Relaxed crystal structures

LuAgSe2 (P212121), relaxed in r2SCAN+rVV10:
{"group": "P2_12_12_1", "cell": {"a": 4.108, "b": 6.759, "c": 13.515}, "sites": [["Ag", "4a", 0.0165, 0.2102, 0.3753], ["Lu", "4a", 0.222, 0.7114, 0.3716], ["Se", "4a", 0.2205, 0.5821, 0.7256], ["Se", "4a", 0.2272, 0.9855, 0.5279]]}

ErAgSe2 (P212121), relaxed in r2SCAN:
{"group": "P2_12_12_1", "cell": {"a": 4.188, "b": 6.804, "c": 13.66}, "sites": [["Ag", "4a", -0.0104, 0.2075, 0.1247], ["Er", "4a", 0.2266, 0.2081, 0.3718], ["Se", "4a", 0.2323, 0.4865, 0.5269], ["Se", "4a", 0.2271, 0.0867, 0.7259]]}

AgScSe2 (P212121), relaxed in r2SCAN+rVV10:
{"group": "P2_12_12_1", "cell": {"a": 3.958, "b": 6.729, "c": 13.184}, "sites": [["Ag", "4a", 0.0298, 0.2147, 0.3798], ["Sc", "4a", 0.2207, 0.7201, 0.3701], ["Se", "4a", 0.2187, 0.5739, 0.7247], ["Se", "4a", 0.2264, 0.9732, 0.531]]}

K2Ag2GeSe4 (Fddd), relaxed in r2SCAN+rVV10:
{"group": "Fddd", "origin": 2, "cell": {"a": 6.621, "b": 13.641, "c": 21.662}, "sites": [["K", "16g", 0.125, 0.125, 0.3112], ["Ag", "16g", 0.125, 0.125, 0.5521], ["Ge", "8a", 0.125, 0.125, 0.125], ["Se", "32h", 0.07, 0.2671, 0.4371]]}

Ag3AsSe3 (R3c), relaxed in r2SCAN+rVV10:
{"group": "R3c", "cell": {"a": 11.337, "c": 8.656}, "sites": [["Ag", "18b", 0.0341, 0.4104, 0], ["As", "6a", 0, 0, 0.1323], ["Se", "18b", 0.209, 0.453, 0.659]]}
